Relaxed point defects in Ca2MgMoO6 (P21/c)

Each is one defect in a periodic cell, named by the atoms that it adds and removes. Nearby atoms may have rearranged, and its site needn't be the most stable one. Unless it was free, the lattice is the bulk crystal's, which may come from another functional.

One O vacancy (Ca16Mg8Mo8O47, net moment 2 μB), relaxed in r2SCAN:
79
Lattice="-10.7787 0 0.0139 -5.3854 5.5507 -7.6772 -10.7707 0 -15.3544" pbc="T T T"
Ca -18.898 5.266 -21.09
Ca -24.248 5.162 -20.965
O -15.119 3.95 -19.555
O -20.5 3.956 -19.543
Mg -18.862 2.771 -19.169
Mo -21.529 5.532 -19.173
O -23.102 4.464 -18.857
O -17.712 4.485 -18.875
O -15.647 5.409 -17.352
Ca -16.109 3.013 -17.342
O -21.063 5.385 -17.32
O -13.882 2.609 -17.209
Ca -21.647 3.05 -17.206
O -19.438 2.475 -17.131
O -17.78 4.524 -15.845
O -17.415 1.655 -15.686
O -12.449 4.35 -15.696
O -11.903 1.673 -15.637
Mo -18.702 3.067 -15.454
Mg -16.185 0.002 -15.333
Mo -13.477 2.762 -15.339
Mg -21.53 5.528 -15.339
O -15.062 3.82 -15.057
O -14.519 1.184 -14.982
O -20.465 3.712 -15.001
O -18.445 2.865 -13.552
O -13.051 2.925 -13.484
O -11.175 0.2 -13.403
Ca -16.115 2.463 -13.423
Ca -13.506 5.253 -13.416
O -16.613 0.122 -13.347
Ca -10.805 2.586 -13.309
Ca -18.938 5.296 -13.3
O -9.198 1.075 -11.87
O -15.14 3.965 -11.87
O -14.592 1.075 -11.822
O -9.704 3.992 -11.821
Mo -10.755 0.004 -11.508
Mg -18.855 2.752 -11.52
Mg -13.492 2.8 -11.503
O -17.711 4.454 -11.185
O -12.317 4.45 -11.217
O -17.184 1.57 -11.143
O -11.802 1.605 -11.146
Ca -13.42 0.423 -9.721
Ca -7.982 0.288 -9.612
Ca -16.248 3.06 -9.593
Ca -10.82 3.092 -9.579
O -15.682 5.416 -9.628
O -10.345 5.448 -9.642
O -8.554 2.59 -9.521
O -13.968 2.672 -9.513
O -7.094 4.343 -8.088
O -11.903 1.726 -8.02
O -6.525 1.691 -8.003
O -12.437 4.371 -8.027
Mg -10.712 0.048 -7.68
Mo -13.455 2.787 -7.661
Mo -8.096 2.751 -7.669
Mg -5.545 5.448 -7.693
O -14.504 1.209 -7.279
O -9.101 1.176 -7.273
O -9.639 3.835 -7.348
O -14.983 3.961 -7.288
Ca -10.711 2.478 -5.751
Ca -5.311 2.488 -5.788
O -12.983 2.897 -5.797
O -7.597 2.939 -5.831
O -11.264 0.136 -5.687
O -5.822 0.117 -5.694
O -9.224 1.067 -4.183
O -3.842 1.11 -4.136
Mo -10.766 0.001 -3.824
Mo -5.392 0.015 -3.831
Mg -13.448 2.756 -3.817
O -11.805 1.566 -3.456
O -6.447 1.59 -3.481
Ca -7.968 0.259 -1.99
Ca -2.666 0.272 -1.955
